Relaxed point defects in SrSn2O3 (Pcca)

Each is one defect in a periodic cell, named by the atoms that it adds and removes. Nearby atoms may have rearranged, and its site needn't be the most stable one. Unless it was free, the lattice is the bulk crystal's, which may come from another functional.

Hf in place of one Sn atom (HfO24Sn15Sr8, charge +2), loosely relaxed in r2SCAN+rVV10:
48
Lattice="5.6861 9.6402 0 5.6861 -9.6402 0 5.6861 0 -9.831" pbc="T T T"
O 8.935 1.804 -9.414
O 14.646 1.829 -9.38
O 10.931 -1.39 -9.279
O 10.906 8.28 -9.243
Sn 14.926 -2.686 -9.098
Sn 9.233 -2.638 -9.029
Sn 10.587 -6.605 -8.914
Sn 10.63 2.925 -8.872
Sr 7.169 0.194 -8.631
Sr 12.857 0.157 -8.633
O 14.085 -1.67 -7.434
O 8.431 -1.543 -7.407
O 11.326 1.599 -7.344
O 5.719 1.764 -7.226
Sr 4.321 -0.258 -6.226
Sr 10.057 -0.187 -6.171
Sn 7.757 -2.879 -5.9
Sn 7.693 6.703 -5.912
Sn 12.156 2.689 -5.775
Hf 6.487 2.465 -5.627
O 8.17 -8.23 -5.453
O 8.077 1.43 -5.478
O 11.78 -1.758 -5.325
O 6.101 -1.728 -5.295
O 8.915 7.834 -4.569
O 8.959 -1.749 -4.494
O 5.416 1.433 -4.417
O 10.951 1.495 -4.399
Sn 9.256 -6.935 -4.174
Sn 4.9 -2.925 -3.956
Sn 9.332 2.723 -4.046
Sn 10.605 -2.882 -3.897
Sr 12.875 -0.167 -3.679
Sr 7.25 -0.299 -3.531
O 2.827 1.669 -2.553
O 8.495 1.622 -2.51
O 5.545 -1.628 -2.41
O 11.293 -1.553 -2.401
Sr 4.311 0.17 -1.207
Sr 10.031 0.195 -1.19
Sn 7.801 -6.668 -0.98
Sn 7.75 2.939 -0.972
Sn 6.377 -2.684 -0.772
Sn 6.404 7.003 -0.768
O 8.075 -1.394 -0.599
O 2.391 -1.359 -0.532
O 6.11 1.765 -0.451
O 6.092 -7.773 -0.397

Hf in place of one Sn atom (HfO24Sn15Sr8), loosely relaxed in r2SCAN+rVV10:
48
Lattice="5.6861 9.6402 0 5.6861 -9.6402 0 5.6861 0 -9.831" pbc="T T T"
O 10.955 -1.608 -9.356
O 8.925 1.56 -9.361
O 14.611 1.604 -9.329
O 10.941 8.041 -9.324
Sn 10.584 -6.736 -9.075
Sn 10.604 2.765 -8.958
Sn 9.254 6.827 -8.95
Sn 9.281 -2.799 -8.911
Sr 7.096 -0.022 -8.651
Sr 12.774 -0.018 -8.638
O 14.158 -1.627 -7.379
O 8.536 -1.547 -7.363
O 5.682 1.619 -7.41
O 11.366 1.564 -7.382
Sr 4.194 -0.05 -6.179
Sr 9.972 0.004 -6.103
Sn 7.773 -2.767 -5.803
Hf 6.419 2.44 -5.828
Sn 12.129 2.803 -5.845
Sn 7.766 6.81 -5.77
O 8.125 -8.039 -5.42
O 11.778 -1.615 -5.362
O 6.101 -1.526 -5.407
O 8.168 1.714 -5.379
O 5.311 1.609 -4.485
O 8.938 -1.561 -4.422
O 10.979 1.64 -4.428
O 8.946 8.082 -4.426
Sn 9.205 -6.738 -4.07
Sn 4.945 -2.78 -4.057
Sn 10.597 -2.799 -3.983
Sn 9.365 2.88 -3.891
Sr 12.8 0.018 -3.685
Sr 7.15 -0.065 -3.613
O 5.673 -1.599 -2.458
O 2.887 1.617 -2.491
O 8.539 1.578 -2.45
O 11.38 -1.565 -2.437
Sr 4.241 -0.023 -1.229
Sr 9.954 0 -1.185
Sn 7.782 -6.85 -0.905
Sn 6.426 -2.817 -0.894
Sn 7.749 2.788 -0.883
Sn 6.426 6.844 -0.882
O 6.099 -8.059 -0.499
O 2.424 -1.607 -0.471
O 8.111 -1.596 -0.506
O 6.077 1.55 -0.501

Hf in place of one Sn atom (HfO24Sn15Sr8, charge +1, atomic moments summing to 0.5 μB), loosely relaxed in r2SCAN+rVV10:
48
Lattice="5.6861 9.6402 0 5.6861 -9.6402 0 5.6861 0 -9.831" pbc="T T T"
O 8.933 1.788 -9.41
O 14.633 1.815 -9.397
O 10.939 -1.386 -9.288
O 10.922 8.272 -9.263
Sn 14.927 -2.662 -9.084
Sn 9.247 -2.63 -9.022
Sn 10.587 -6.622 -8.935
Sn 10.618 2.919 -8.866
Sr 7.16 0.189 -8.637
Sr 12.853 0.175 -8.636
O 14.099 -1.612 -7.449
O 8.445 -1.526 -7.41
O 11.317 1.601 -7.343
O 5.659 1.73 -7.293
Sr 4.295 -0.229 -6.203
Sr 10.056 -0.17 -6.144
Sn 7.761 -2.864 -5.907
Sn 7.735 6.71 -5.914
Sn 12.133 2.685 -5.744
Hf 6.45 2.343 -5.636
O 8.148 -8.223 -5.46
O 8.138 1.442 -5.428
O 11.788 -1.77 -5.324
O 6.113 -1.703 -5.315
O 8.959 -1.752 -4.495
O 8.934 7.874 -4.539
O 5.345 1.383 -4.384
O 10.968 1.457 -4.385
Sn 9.226 -6.906 -4.151
Sn 4.918 -2.895 -3.96
Sn 9.355 2.754 -4.022
Sn 10.612 -2.896 -3.903
Sr 12.876 -0.159 -3.683
Sr 7.261 -0.282 -3.537
O 2.806 1.649 -2.528
O 8.485 1.615 -2.499
O 5.57 -1.608 -2.406
O 11.306 -1.554 -2.402
Sr 4.314 0.175 -1.229
Sr 10.032 0.196 -1.207
Sn 7.79 -6.688 -0.98
Sn 7.745 2.933 -0.986
Sn 6.39 -2.673 -0.778
Sn 6.412 7 -0.78
O 8.083 -1.384 -0.601
O 2.404 -1.369 -0.533
O 6.096 1.769 -0.45
O 6.096 -7.813 -0.423

Hf in place of one Sn atom (HfO24Sn15Sr8, charge +2), relaxed in HSE06:
48
Lattice="5.6861 9.6402 0 5.6861 -9.6402 0 5.6861 0 -9.831" pbc="T T T"
O 8.94 1.813 -9.424
O 14.647 1.835 -9.393
O 10.922 -1.404 -9.294
O 10.904 8.268 -9.258
Sn 14.922 -2.681 -9.092
Sn 9.228 -2.64 -9.021
Sn 10.584 -6.611 -8.926
Sn 10.634 2.92 -8.869
Sr 7.175 0.193 -8.643
Sr 12.849 0.151 -8.645
O 14.091 -1.67 -7.426
O 8.439 -1.538 -7.405
O 11.33 1.591 -7.345
O 5.724 1.765 -7.229
Sr 4.319 -0.267 -6.201
Sr 10.053 -0.186 -6.157
Sn 7.762 -2.873 -5.903
Sn 7.694 6.71 -5.907
Sn 12.147 2.686 -5.782
Hf 6.483 2.46 -5.637
O 8.075 1.456 -5.472
O 8.162 -8.22 -5.439
O 11.782 -1.762 -5.32
O 6.104 -1.739 -5.291
O 8.918 7.815 -4.569
O 8.96 -1.755 -4.499
O 5.411 1.458 -4.425
O 10.945 1.512 -4.41
Sn 9.237 -6.939 -4.162
Sn 4.91 -2.924 -3.952
Sn 9.333 2.726 -4.038
Sn 10.608 -2.875 -3.9
Sr 12.876 -0.169 -3.689
Sr 7.248 -0.297 -3.554
O 8.506 1.619 -2.511
O 2.827 1.666 -2.547
O 5.557 -1.621 -2.415
O 11.299 -1.548 -2.406
Sr 4.311 0.168 -1.196
Sr 10.03 0.191 -1.178
Sn 7.805 -6.67 -0.976
Sn 7.751 2.931 -0.976
Sn 6.372 -2.678 -0.778
Sn 6.398 7.003 -0.775
O 8.07 -1.404 -0.583
O 2.386 -1.375 -0.517
O 6.096 -7.766 -0.391
O 6.113 1.774 -0.441

Hf in place of one Sn atom (HfO24Sn15Sr8, charge +1, atomic moments summing to 0.5 μB), relaxed in HSE06:
48
Lattice="5.6861 9.6402 0 5.6861 -9.6402 0 5.6861 0 -9.831" pbc="T T T"
O 8.936 1.798 -9.417
O 14.635 1.823 -9.404
O 10.931 -1.402 -9.305
O 10.92 8.254 -9.282
Sn 14.923 -2.663 -9.08
Sn 9.242 -2.636 -9.016
Sn 10.584 -6.621 -8.936
Sn 10.62 2.918 -8.861
Sr 7.164 0.182 -8.656
Sr 12.848 0.17 -8.648
O 14.109 -1.611 -7.445
O 8.455 -1.523 -7.408
O 11.323 1.597 -7.343
O 5.662 1.728 -7.3
Sr 4.29 -0.235 -6.182
Sr 10.053 -0.166 -6.129
Sn 7.765 -2.861 -5.91
Sn 7.738 6.714 -5.914
Hf 6.445 2.335 -5.651
Sn 12.129 2.685 -5.749
O 8.145 -8.207 -5.443
O 8.137 1.475 -5.411
O 11.79 -1.779 -5.32
O 6.115 -1.714 -5.31
O 8.96 -1.76 -4.501
O 8.938 7.859 -4.542
O 5.333 1.413 -4.395
O 10.967 1.472 -4.395
Sn 9.207 -6.896 -4.137
Sn 4.926 -2.897 -3.959
Sn 9.359 2.757 -4.01
Sn 10.617 -2.897 -3.91
Sr 12.875 -0.16 -3.697
Sr 7.26 -0.283 -3.556
O 2.805 1.648 -2.522
O 8.493 1.612 -2.496
O 5.58 -1.603 -2.412
O 11.31 -1.554 -2.41
Sr 4.314 0.176 -1.217
Sr 10.033 0.194 -1.192
Sn 7.791 -6.688 -0.977
Sn 7.75 2.928 -0.986
Sn 6.386 -2.672 -0.785
Sn 6.405 6.994 -0.791
O 8.078 -1.397 -0.586
O 2.4 -1.39 -0.522
O 6.098 -7.799 -0.412
O 6.098 1.783 -0.439

Hf in place of one Sn atom (HfO24Sn15Sr8), loosely relaxed in HSE06:
48
Lattice="5.6861 9.6402 0 5.6861 -9.6402 0 5.6861 0 -9.831" pbc="T T T"
O 10.951 -1.628 -9.368
O 8.927 1.576 -9.37
O 14.61 1.617 -9.337
O 10.941 8.026 -9.333
Sn 10.582 -6.734 -9.081
Sn 10.611 2.754 -8.953
Sn 9.276 -2.8 -8.908
Sn 9.252 6.828 -8.946
Sr 7.101 -0.022 -8.664
Sr 12.769 -0.022 -8.655
O 14.161 -1.621 -7.38
O 8.542 -1.543 -7.365
O 5.672 1.617 -7.414
O 11.369 1.56 -7.378
Sr 4.193 -0.058 -6.155
Sr 9.97 0.01 -6.081
Sn 7.782 -2.759 -5.809
Hf 6.418 2.41 -5.836
Sn 12.127 2.801 -5.844
Sn 7.771 6.815 -5.773
O 8.127 -8.022 -5.413
O 11.779 -1.632 -5.358
O 6.102 -1.547 -5.402
O 8.172 1.75 -5.364
O 5.293 1.629 -4.493
O 8.94 -1.573 -4.429
O 10.98 1.657 -4.431
O 8.948 8.066 -4.428
Sn 9.182 -6.725 -4.056
Sn 4.95 -2.772 -4.05
Sn 10.602 -2.799 -3.984
Sn 9.37 2.882 -3.88
Sr 12.799 0.017 -3.711
Sr 7.146 -0.061 -3.648
O 5.681 -1.592 -2.456
O 2.878 1.611 -2.487
O 8.542 1.568 -2.453
O 11.379 -1.56 -2.438
Sr 4.242 -0.021 -1.21
Sr 9.954 0 -1.164
Sn 7.784 -6.847 -0.907
Sn 6.425 -2.819 -0.899
Sn 7.76 2.783 -0.893
Sn 6.42 6.844 -0.889
O 6.103 -8.046 -0.49
O 2.42 -1.624 -0.464
O 8.107 -1.612 -0.495
O 6.085 1.565 -0.495
